Relaxed structures from a DFT study of an O vacancy near the interface of SiO2 on GaN(1-100)

They can include metastable forms and reference structures, such as a clean host or a free molecule. Learned potentials proposed many of the starting structures, and made any amorphous part.

A reaction's end (Ga80H5N80O69Si35, charge +1), relaxed in r2SCAN:
269
Lattice="12.7344 0 0 0 10.3688 0 -0.7418 0.9081 25.2844" pbc="T T T"
N 10.897 4.708 0.415
Ga 10.907 2.735 0.592
N 4.577 4.84 0.632
Ga 10.936 7.941 0.646
Ga 1.395 8.048 0.601
N 10.853 9.894 0.647
N 1.464 10.037 0.599
Ga 1.407 2.799 0.684
N 7.717 4.617 0.701
N 1.399 4.752 0.67
Ga 7.74 8.018 0.694
Ga 4.596 2.883 0.802
Ga 4.551 8.059 0.795
N 4.623 10.014 0.828
Ga 7.734 2.703 0.945
N 7.7 9.984 0.907
Ga 12.521 0.243 1.493
Ga 9.342 5.368 1.543
Ga 12.484 5.429 1.467
N 12.513 2.193 1.575
Ga 2.971 5.484 1.592
N 9.346 7.316 1.627
N 12.552 7.381 1.588
Ga 9.348 0.215 1.722
Ga 2.987 0.284 1.69
N 2.983 2.236 1.686
N 9.408 2.16 1.727
Ga 6.172 5.429 1.652
N 2.922 7.425 1.672
N 6.16 7.372 1.685
Ga 6.149 0.269 1.836
N 6.114 2.208 1.836
Ga 12.512 2.83 3.411
N 2.972 4.816 3.438
N 9.349 4.781 3.423
N 12.507 4.792 3.352
Ga 12.533 8.014 3.42
N 12.529 9.978 3.377
Ga 9.373 2.828 3.518
Ga 2.968 2.86 3.501
N 6.153 4.807 3.499
Ga 2.943 8.031 3.498
Ga 6.158 8.005 3.519
Ga 9.352 7.977 3.462
N 9.352 9.934 3.53
N 2.966 9.988 3.503
Ga 6.15 2.858 3.606
N 6.149 9.954 3.615
Ga 1.353 5.437 4.336
Ga 10.948 5.427 4.343
Ga 10.964 0.231 4.378
Ga 1.353 0.257 4.368
N 1.358 2.213 4.383
N 10.963 2.188 4.414
Ga 4.548 5.45 4.399
Ga 7.769 5.429 4.388
N 1.357 7.387 4.417
N 4.54 7.395 4.429
N 7.763 7.373 4.423
N 10.959 7.376 4.392
Ga 7.771 0.235 4.452
Ga 4.54 0.255 4.456
N 4.537 2.209 4.463
N 7.776 2.194 4.452
Ga 1.362 2.846 6.214
Ga 10.94 2.84 6.232
N 1.365 4.802 6.199
N 4.558 4.806 6.248
N 7.759 4.796 6.239
N 10.939 4.796 6.205
Ga 1.371 8.029 6.246
Ga 10.955 8.02 6.228
N 1.368 9.984 6.219
N 10.951 9.973 6.23
Ga 7.767 2.842 6.268
Ga 4.553 2.852 6.271
Ga 4.546 8.028 6.264
Ga 7.758 8.021 6.253
N 4.545 9.978 6.281
N 7.758 9.972 6.283
Ga 2.95 5.445 7.137
Ga 9.357 5.435 7.146
Ga 12.519 5.439 7.144
N 2.95 2.207 7.154
N 6.162 2.208 7.171
N 9.357 2.204 7.188
N 12.519 2.203 7.16
Ga 6.163 5.44 7.151
N -0.199 7.39 7.208
N 2.952 7.396 7.21
N 6.147 7.39 7.175
N 9.365 7.386 7.159
Ga -0.206 10.617 7.155
Ga 2.947 10.621 7.16
Ga 6.15 10.619 7.161
Ga 9.363 10.618 7.156
Ga -0.23 2.851 8.973
Ga 2.96 2.85 8.964
Ga 6.169 2.855 8.988
Ga 9.341 2.851 9.017
N -0.218 4.808 9.004
N 2.954 4.809 8.988
N 6.166 4.809 9.008
N 9.352 4.801 8.998
Ga -0.187 8.033 9.049
Ga 6.146 8.032 9.004
Ga 9.367 8.036 8.981
N -0.204 9.981 9.001
N 2.955 9.984 9.002
N 6.143 9.981 8.995
N 9.351 9.99 8.998
Ga 2.956 8.04 9.054
N 1.366 2.192 9.862
N 4.565 2.2 9.873
N 10.932 2.219 9.945
Ga 7.772 5.429 9.93
Ga 10.924 5.436 9.942
Ga 1.369 5.473 9.906
Ga 4.557 5.458 9.876
N 7.765 7.381 9.87
Ga 1.378 10.595 9.937
Ga 4.55 10.606 9.909
Ga 7.737 10.643 9.879
Ga 10.944 10.629 9.909
N 7.738 2.231 9.963
N 4.548 7.405 9.993
N 10.949 7.388 9.953
N 1.398 7.415 10.088
Ga 1.347 2.884 11.618
Ga 7.779 8.065 11.649
Ga 4.577 2.86 11.653
N 1.362 4.847 11.749
N 4.559 4.816 11.713
N 4.527 9.985 11.749
N 7.717 10.011 11.688
N 10.948 9.985 11.735
Ga 7.718 2.86 11.814
Ga 10.928 2.873 11.77
N 7.789 4.802 11.798
N 10.901 4.819 11.799
Ga 4.585 8.047 11.844
Ga 10.944 8.037 11.766
N 1.391 9.963 11.783
Ga 1.387 8.037 11.997
N 2.946 2.275 12.511
N -0.166 2.183 12.628
Ga 2.979 5.436 12.603
Ga 6.171 5.427 12.648
N 6.252 7.373 12.622
Ga 9.324 10.613 12.603
N 9.335 2.177 12.654
Ga -0.245 5.419 12.737
N 9.321 7.45 12.662
Ga -0.213 10.572 12.711
Ga 2.963 10.621 12.732
Ga 6.139 10.572 12.689
N 6.079 2.178 12.752
Ga 9.342 5.468 12.818
N -0.252 7.36 12.895
N 3.098 7.339 13.117
H 9.367 2.459 13.636
H 2.849 4.437 14.036
Si 2.877 2.864 14.114
Si -0.004 2.832 14.244
O 6.012 4.484 14.195
O 6.075 9.569 14.216
O 9.165 9.807 14.202
H 2.924 10.42 14.241
Si 5.782 2.916 14.342
O -0.173 4.418 14.257
Si 6.378 8 14.275
Si 9.225 8.212 14.27
O -0.204 9.639 14.286
Si 12.159 8.097 14.514
O 9.496 5.035 14.584
O 1.502 2.476 14.81
O 4.245 2.603 14.858
Si 3.634 7.432 14.889
O 7.835 7.631 14.902
O 5.225 7.099 14.964
O 10.616 7.785 14.952
O 11.65 1.96 15.052
O 6.601 2.156 15.464
O 0.196 7.351 15.712
O 3.59 8.858 15.678
O 2.912 6.277 15.778
Si 9.369 4.708 16.159
O 7.909 4.106 16.459
Si 11.366 2.286 16.615
O 10.41 3.557 16.618
Si 7.262 2.697 16.84
O 8.227 1.461 17.133
O 9.574 5.877 17.246
O 0.048 2.659 17.276
Si 0.114 7.519 17.343
Si 3.87 9.099 17.29
O 10.751 1.013 17.387
Si 2.802 6.304 17.435
O 0.413 9.094 17.554
O 2.786 10.241 17.674
O 1.256 6.488 17.858
O 3.629 7.613 17.91
O 5.274 9.558 17.975
O 6.321 2.992 18.1
O 3.424 4.99 18.123
Si 9.344 1.067 18.196
O 11.503 7.218 18.154
Si 1.424 9.915 18.496
Si 10.122 6.517 18.623
Si 0.434 2.432 18.832
O 9.011 10.025 18.821
O 0.77 0.878 19.085
O 1.681 3.348 19.133
O 8.967 7.512 19.14
O 9.412 2.248 19.303
Si 3.117 3.966 19.36
Si 5.781 2.535 19.549
O 4.193 2.78 19.452
Si 5.631 9.814 19.573
O 1.835 8.905 19.662
O 6.091 0.978 19.778
O 11.953 2.905 19.76
O 10.441 5.578 19.926
Si 8.548 8.885 19.854
O 6.927 8.934 20.034
Si 10.585 2.381 20.423
O 4.295 9.578 20.481
O 6.448 3.352 20.783
O 3.088 4.691 20.791
Si 2.922 8.761 20.836
O 10.859 0.89 20.944
O 3.374 7.238 20.941
O 8.17 5.322 21.153
O 5.477 5.747 21.208
O 9.405 9.08 21.232
Si 9.77 5.069 21.324
O 10.089 3.484 21.484
Si 3.887 5.86 21.533
Si 6.711 4.75 21.555
O 12.054 8.985 21.773
Si 10.7 9.898 21.799
O 2.059 9.166 22.128
O 10.353 5.76 22.704
Si 0.58 9.297 22.784
O 3.488 5.767 23.111
O 0.314 10.885 23.108
O 6.721 4.67 23.178
O 10.532 10.424 23.312
O 2.631 0.892 23.845
O 8.214 11.046 23.825
O 8.276 6.613 23.944
O 5.43 11.074 23.888
Si 9.883 6.469 24.097
O 5.632 6.815 24.119
O 0.557 8.436 24.149
Si 9.748 1.04 24.285
Si 1.096 1.295 24.257
Si 6.907 5.857 24.252
O 10.095 2.605 24.364
O 0.791 2.859 24.366
Si 4.041 6.616 24.362
O 10.45 7.928 24.366
Si 6.863 1.171 24.547
Si 4.033 1.306 24.5
O 4.08 2.901 24.544
O 3.475 8.097 24.512
H 7.043 8.725 24.471
O 6.955 2.743 24.67
H 0.69 5.997 24.987

A reaction's end (Ga80H5N80O69Si35, charge +1), relaxed in r2SCAN:
269
Lattice="12.7344 0 0 0 10.3688 0 -0.7418 0.9081 25.2844" pbc="T T T"
N 10.896 4.711 0.41
Ga 10.91 2.737 0.59
N 4.579 4.851 0.634
Ga 10.937 7.942 0.646
Ga 1.396 8.05 0.608
N 10.855 9.897 0.645
N 1.467 10.039 0.595
Ga 1.409 2.801 0.68
N 7.716 4.624 0.7
N 1.401 4.755 0.667
Ga 7.742 8.025 0.695
Ga 4.597 2.891 0.802
Ga 4.554 8.072 0.808
N 4.626 10.025 0.828
Ga 7.737 2.709 0.944
N 7.702 9.993 0.904
Ga 12.524 0.246 1.494
Ga 9.343 5.373 1.546
Ga 12.486 5.431 1.467
N 12.516 2.196 1.57
Ga 2.97 5.488 1.597
N 9.348 7.32 1.625
N 12.552 7.383 1.586
Ga 9.351 0.22 1.724
Ga 2.988 0.291 1.692
N 2.985 2.242 1.682
N 9.41 2.165 1.724
Ga 6.174 5.436 1.66
N 2.924 7.43 1.674
N 6.163 7.379 1.687
Ga 6.152 0.277 1.839
N 6.116 2.216 1.833
N 12.508 4.795 3.348
Ga 12.514 2.832 3.41
N 2.974 4.819 3.437
N 9.351 4.784 3.42
Ga 12.534 8.017 3.422
N 12.531 9.981 3.375
Ga 9.376 2.832 3.518
Ga 2.97 2.864 3.501
N 6.155 4.811 3.498
Ga 2.944 8.035 3.502
Ga 6.161 8.01 3.524
Ga 9.354 7.981 3.464
N 9.354 9.938 3.528
N 2.969 9.992 3.501
Ga 6.152 2.862 3.607
N 6.152 9.959 3.614
Ga 1.354 5.439 4.338
Ga 10.95 5.43 4.342
Ga 10.967 0.233 4.38
Ga 1.355 0.26 4.37
N 1.359 2.215 4.379
N 7.779 2.197 4.448
N 10.965 2.19 4.41
Ga 7.771 5.433 4.39
Ga 4.549 5.454 4.402
N 1.358 7.39 4.415
N 4.542 7.399 4.428
N 7.766 7.377 4.423
N 10.961 7.379 4.39
Ga 7.773 0.238 4.455
Ga 4.542 0.258 4.458
N 4.54 2.212 4.459
Ga 1.365 2.848 6.213
Ga 10.942 2.842 6.231
N 1.367 4.803 6.195
N 4.559 4.807 6.244
N 7.761 4.798 6.235
N 10.941 4.798 6.199
Ga 1.373 8.03 6.248
Ga 10.957 8.022 6.23
N 1.37 9.986 6.218
N 10.953 9.975 6.229
Ga 7.77 2.844 6.267
Ga 4.555 2.854 6.271
Ga 4.548 8.03 6.266
Ga 7.759 8.023 6.256
N 4.548 9.98 6.28
N 7.76 9.974 6.283
N 2.952 2.208 7.147
Ga 2.953 5.444 7.139
Ga 9.359 5.436 7.142
Ga 12.522 5.44 7.144
N 6.166 2.209 7.166
N 9.359 2.205 7.185
N 12.52 2.204 7.154
Ga 6.163 5.441 7.152
N -0.197 7.392 7.206
N 2.954 7.397 7.208
N 6.149 7.391 7.175
N 9.367 7.387 7.159
Ga -0.204 10.619 7.158
Ga 2.95 10.623 7.162
Ga 6.152 10.62 7.165
Ga 9.365 10.619 7.159
Ga 2.963 2.85 8.961
Ga -0.226 2.855 8.969
Ga 6.171 2.858 8.985
Ga 9.344 2.851 9.016
N -0.214 4.812 8.996
N 2.957 4.807 8.982
N 6.164 4.812 9.002
N 9.354 4.801 8.988
Ga -0.183 8.033 9.049
Ga 6.146 8.032 9.006
Ga 9.369 8.037 8.982
N -0.202 9.98 9.001
N 2.958 9.983 9.001
N 6.146 9.98 8.998
N 9.353 9.991 9.002
Ga 2.958 8.04 9.054
N 1.367 2.186 9.848
N 4.572 2.195 9.86
N 10.936 2.22 9.943
Ga 7.773 5.428 9.92
Ga 10.926 5.434 9.932
Ga 1.38 5.473 9.916
Ga 4.549 5.455 9.893
N 7.766 7.382 9.873
Ga 1.382 10.593 9.941
Ga 4.551 10.604 9.915
Ga 7.737 10.643 9.884
Ga 10.948 10.63 9.911
N 7.741 2.229 9.96
N 4.549 7.406 9.993
N 10.951 7.389 9.951
N 1.402 7.418 10.084
Ga 1.356 2.889 11.602
Ga 4.578 2.865 11.639
N 1.356 4.848 11.732
N 4.564 4.819 11.708
Ga 7.779 8.064 11.652
N 7.716 10.01 11.698
N 10.953 9.988 11.74
Ga 7.719 2.861 11.812
Ga 10.936 2.872 11.769
N 7.798 4.802 11.78
N 10.893 4.819 11.787
Ga 4.58 8.038 11.839
Ga 10.949 8.04 11.762
N 1.398 9.961 11.787
N 4.525 9.98 11.756
Ga 1.4 8.03 11.99
N 2.952 2.278 12.495
N -0.156 2.191 12.628
Ga 6.172 5.416 12.62
N 6.251 7.368 12.632
Ga 9.327 10.612 12.606
N 9.339 2.176 12.653
Ga -0.24 5.413 12.701
N 9.326 7.448 12.664
Ga -0.201 10.578 12.715
Ga 6.131 10.578 12.694
Ga 2.963 10.666 12.747
N 6.084 2.183 12.755
Ga 2.973 5.256 12.807
Ga 9.341 5.462 12.805
N -0.244 7.356 12.89
N 3.094 7.327 13.144
H 9.368 2.464 13.634
Si 2.893 3.13 14.023
Si 0.027 2.869 14.233
O 6.113 4.503 14.195
O 6.06 9.56 14.225
O 9.182 9.8 14.208
H 2.921 10.396 14.242
Si 5.78 2.95 14.334
O -0.236 4.447 14.252
Si 6.393 7.997 14.273
Si 9.239 8.204 14.271
O -0.2 9.632 14.29
Si 12.168 8.089 14.498
O 9.459 5.036 14.579
O 1.553 2.626 14.778
O 4.228 2.737 14.818
Si 3.663 7.514 14.809
O 7.844 7.633 14.911
O 5.219 7.125 15
O 10.631 7.772 14.959
O 11.728 1.953 15.064
H 2.595 5.486 15.378
O 6.549 2.153 15.479
O 0.221 7.355 15.715
O 3.527 8.84 15.717
O 2.932 6.28 15.848
Si 9.353 4.692 16.146
O 7.901 4.087 16.482
Si 11.383 2.288 16.605
O 10.403 3.539 16.583
Si 7.248 2.675 16.837
O 8.226 1.441 17.113
O 9.575 5.854 17.243
O 0.043 2.691 17.307
Si 0.084 7.553 17.336
Si 3.867 9.14 17.305
O 10.764 1.016 17.38
Si 2.793 6.342 17.625
O 0.394 9.121 17.558
O 2.773 10.261 17.691
O 1.237 6.528 17.893
O 3.658 7.637 17.93
O 5.271 9.587 17.982
O 6.324 2.953 18.118
O 11.485 7.224 18.145
Si 9.349 1.063 18.176
O 3.413 5.008 18.223
Si 1.404 9.937 18.506
Si 10.107 6.505 18.615
O 9.02 10.022 18.813
Si 0.41 2.448 18.86
O 0.761 0.896 19.108
O 8.958 7.508 19.126
O 1.657 3.369 19.174
O 9.403 2.244 19.287
O 4.176 2.732 19.433
Si 3.11 3.919 19.43
Si 5.773 2.517 19.564
Si 5.633 9.802 19.592
O 1.823 8.907 19.652
O 6.072 0.964 19.835
O 11.933 2.916 19.789
Si 8.557 8.883 19.845
O 10.43 5.577 19.924
O 6.933 8.924 20.025
Si 10.556 2.379 20.426
O 4.296 9.508 20.483
O 6.403 3.374 20.787
Si 2.903 8.72 20.829
O 10.842 0.888 20.939
O 3.126 4.61 20.871
O 3.291 7.168 20.866
O 8.152 5.331 21.142
O 5.465 5.782 21.213
O 9.409 9.07 21.224
Si 9.751 5.072 21.323
O 10.046 3.482 21.48
Si 3.876 5.852 21.55
Si 6.693 4.769 21.557
O 12.054 8.986 21.77
Si 10.698 9.896 21.8
O 2.056 9.124 22.126
O 10.343 5.761 22.698
Si 0.578 9.288 22.79
O 3.471 5.81 23.12
O 0.328 10.879 23.099
O 6.704 4.681 23.176
O 10.535 10.427 23.31
O 2.638 0.892 23.838
O 8.217 11.052 23.821
O 8.273 6.613 23.935
O 5.434 11.085 23.885
Si 9.879 6.47 24.097
O 5.63 6.826 24.116
O 0.553 8.432 24.153
Si 9.75 1.043 24.286
Si 1.103 1.293 24.255
Si 6.903 5.865 24.256
O 10.1 2.608 24.359
O 0.794 2.857 24.36
Si 4.042 6.64 24.378
O 10.444 7.932 24.359
Si 6.867 1.18 24.546
Si 4.036 1.313 24.501
O 4.077 2.91 24.54
O 3.483 8.122 24.517
H 7.046 8.732 24.472
O 6.962 2.753 24.665
H 0.692 6.005 24.986

A reaction's end (Ga80H5N80O69Si35, charge +1), relaxed in HSE06:
269
Lattice="12.7344 0 0 0 10.3688 0 -0.7418 0.9081 25.2844" pbc="T T T"
N 10.896 4.7 0.425
Ga 10.905 2.727 0.599
N 4.575 4.829 0.639
Ga 1.393 8.045 0.603
N 1.46 10.035 0.607
Ga 1.404 2.793 0.693
N 7.716 4.61 0.707
N 1.396 4.746 0.678
Ga 10.933 7.934 0.655
Ga 7.737 8.014 0.702
N 10.85 9.888 0.654
Ga 4.592 2.873 0.808
Ga 4.55 8.048 0.798
N 4.619 10.004 0.834
Ga 7.73 2.694 0.944
N 7.695 9.981 0.914
Ga 12.518 0.238 1.499
Ga 9.34 5.362 1.547
Ga 12.483 5.425 1.472
N 12.51 2.188 1.581
Ga 2.969 5.478 1.595
N 9.344 7.311 1.631
N 12.552 7.377 1.592
Ga 9.345 0.211 1.725
Ga 2.985 0.278 1.693
N 2.981 2.229 1.691
N 9.402 2.155 1.73
Ga 6.17 5.422 1.654
N 2.919 7.42 1.674
N 6.156 7.365 1.691
Ga 6.144 0.264 1.838
N 6.112 2.203 1.84
Ga 12.51 2.825 3.416
N 2.971 4.812 3.442
N 9.348 4.777 3.426
N 12.506 4.789 3.357
Ga 12.533 8.01 3.423
N 12.527 9.974 3.382
Ga 9.371 2.824 3.52
Ga 2.967 2.855 3.504
N 6.152 4.803 3.501
Ga 2.941 8.026 3.499
Ga 6.156 8 3.522
Ga 9.35 7.973 3.465
N 9.35 9.931 3.532
N 2.965 9.983 3.506
Ga 6.148 2.853 3.608
N 6.147 9.949 3.616
Ga 1.352 5.432 4.338
Ga 10.946 5.423 4.345
Ga 10.962 0.227 4.379
Ga 1.352 0.253 4.37
N 1.356 2.209 4.385
N 10.96 2.184 4.415
Ga 4.547 5.445 4.401
Ga 7.768 5.425 4.389
N 1.356 7.384 4.418
N 4.538 7.39 4.431
N 7.762 7.37 4.424
N 10.958 7.373 4.393
Ga 4.539 0.25 4.457
Ga 7.769 0.23 4.452
N 4.536 2.205 4.465
N 7.774 2.19 4.453
Ga 1.362 2.843 6.215
Ga 10.939 2.837 6.232
N 1.365 4.799 6.201
N 4.558 4.803 6.249
N 7.759 4.793 6.24
N 10.939 4.794 6.207
Ga 1.37 8.025 6.246
Ga 10.954 8.016 6.228
N 1.368 9.981 6.22
N 10.95 9.971 6.23
Ga 4.552 2.849 6.271
Ga 7.766 2.838 6.267
Ga 4.545 8.024 6.264
Ga 7.757 8.017 6.253
N 4.544 9.975 6.281
N 7.757 9.969 6.283
Ga 2.951 5.442 7.136
Ga 6.163 5.437 7.149
Ga 9.356 5.432 7.146
Ga 12.519 5.437 7.143
N 2.95 2.205 7.154
N 6.162 2.205 7.17
N 9.356 2.203 7.187
N 12.519 2.201 7.158
N -0.199 7.388 7.207
N 2.951 7.393 7.209
N 6.147 7.387 7.174
N 9.364 7.384 7.159
Ga -0.207 10.614 7.154
Ga 2.947 10.618 7.159
Ga 6.15 10.615 7.159
Ga 9.362 10.615 7.154
Ga -0.229 2.849 8.97
Ga 2.961 2.848 8.963
Ga 9.341 2.849 9.014
Ga 6.169 2.853 8.986
N -0.217 4.808 9.003
N 2.955 4.808 8.987
N 6.167 4.808 9.006
N 9.353 4.799 8.997
Ga -0.187 8.031 9.046
Ga 6.146 8.03 9.001
Ga 9.368 8.033 8.978
N -0.204 9.98 8.999
N 2.956 9.983 9
N 6.143 9.979 8.993
N 9.351 9.989 8.996
Ga 2.957 8.038 9.052
N 1.367 2.192 9.861
N 4.567 2.199 9.872
N 10.934 2.219 9.942
Ga 7.773 5.427 9.928
Ga 10.924 5.435 9.94
Ga 1.37 5.472 9.902
Ga 4.559 5.456 9.872
N 7.765 7.38 9.867
Ga 1.379 10.594 9.932
Ga 4.551 10.605 9.905
Ga 7.737 10.642 9.873
Ga 10.944 10.628 9.905
N 7.738 2.23 9.959
N 4.549 7.404 9.989
N 10.95 7.388 9.951
N 1.399 7.414 10.084
Ga 1.348 2.886 11.616
Ga 7.779 8.065 11.644
Ga 4.58 2.859 11.652
N 1.365 4.848 11.745
N 4.562 4.815 11.709
N 4.529 9.984 11.743
N 7.718 10.01 11.681
N 10.949 9.986 11.729
Ga 7.72 2.859 11.809
Ga 10.93 2.873 11.766
N 7.792 4.801 11.796
N 10.902 4.82 11.798
Ga 4.588 8.046 11.838
Ga 10.945 8.038 11.762
N 1.392 9.963 11.777
Ga 1.388 8.038 11.991
N 2.947 2.278 12.504
N -0.164 2.185 12.625
N 9.337 2.175 12.644
Ga 2.983 5.435 12.595
Ga 6.173 5.424 12.643
N 6.254 7.371 12.614
Ga 9.325 10.61 12.594
N 6.084 2.176 12.75
Ga -0.242 5.421 12.731
N 9.321 7.45 12.654
Ga -0.212 10.573 12.702
Ga 2.965 10.623 12.722
Ga 6.141 10.57 12.682
Ga 9.344 5.469 12.817
N -0.249 7.363 12.889
N 3.102 7.338 13.105
H 9.368 2.453 13.624
H 2.853 4.434 14.042
Si 2.881 2.863 14.105
Si 0.004 2.837 14.239
O -0.16 4.419 14.246
O 6.009 4.478 14.184
O 6.078 9.563 14.203
O 9.162 9.804 14.189
H 2.923 10.428 14.238
Si 5.782 2.914 14.338
Si 6.379 7.997 14.264
Si 9.223 8.213 14.259
O -0.209 9.641 14.272
Si 12.156 8.104 14.505
O 9.493 5.048 14.586
O 1.507 2.479 14.801
O 4.247 2.598 14.846
O 5.227 7.095 14.948
Si 3.64 7.435 14.875
O 7.835 7.633 14.889
O 10.615 7.791 14.935
O 11.661 1.975 15.053
O 6.595 2.167 15.472
O 0.186 7.372 15.712
O 3.605 8.857 15.666
O 2.907 6.285 15.756
Si 9.368 4.717 16.159
O 7.912 4.11 16.453
Si 11.368 2.301 16.612
O 10.418 3.574 16.61
Si 7.254 2.713 16.845
O 8.213 1.479 17.152
O 0.044 2.661 17.287
O 9.561 5.877 17.257
Si 0.106 7.522 17.342
Si 3.87 9.092 17.279
O 10.74 1.027 17.364
Si 2.796 6.305 17.41
O 0.403 9.089 17.581
O 2.778 10.227 17.649
O 1.253 6.491 17.837
O 3.628 7.605 17.889
O 5.262 9.554 17.98
O 6.315 3.022 18.102
O 3.412 4.99 18.095
O 11.499 7.207 18.147
Si 9.347 1.081 18.191
Si 1.433 9.91 18.497
Si 10.115 6.525 18.625
Si 0.446 2.43 18.836
O 9.023 10.037 18.813
O 0.791 0.879 19.081
O 1.691 3.346 19.129
O 8.969 7.53 19.136
O 9.439 2.253 19.302
Si 3.112 3.993 19.352
Si 5.783 2.558 19.55
O 4.202 2.826 19.474
Si 5.629 9.832 19.569
O 1.867 8.909 19.661
O 6.079 0.998 19.755
O 11.976 2.899 19.776
Si 8.553 8.904 19.845
O 10.434 5.598 19.934
O 6.933 8.963 20.024
Si 10.601 2.388 20.428
O 4.303 9.61 20.491
O 6.466 3.351 20.787
O 3.062 4.751 20.762
Si 2.938 8.787 20.85
O 10.864 0.903 20.96
O 3.419 7.28 20.991
O 8.173 5.323 21.16
O 5.475 5.727 21.217
O 9.408 9.097 21.222
Si 9.771 5.077 21.329
O 10.102 3.497 21.478
Si 3.89 5.873 21.54
Si 6.718 4.746 21.563
O 12.051 8.997 21.779
Si 10.699 9.908 21.803
O 2.051 9.194 22.122
O 10.347 5.758 22.716
Si 0.577 9.308 22.787
O 3.494 5.753 23.116
O 0.305 10.89 23.121
O 6.736 4.671 23.185
O 10.518 10.419 23.317
O 8.208 11.038 23.84
O 2.624 0.889 23.858
O 5.423 11.065 23.899
O 8.277 6.614 23.965
Si 9.882 6.462 24.111
O 5.63 6.802 24.129
O 0.564 8.446 24.147
Si 9.74 1.032 24.295
Si 1.093 1.293 24.269
Si 6.91 5.854 24.261
O 10.085 2.593 24.376
O 0.789 2.854 24.377
Si 4.041 6.601 24.369
O 10.454 7.915 24.382
Si 4.027 1.296 24.509
O 3.476 8.077 24.522
H 7.029 8.723 24.473
Si 6.855 1.162 24.555
O 4.074 2.888 24.554
O 6.942 2.732 24.673
H 0.686 5.987 24.996
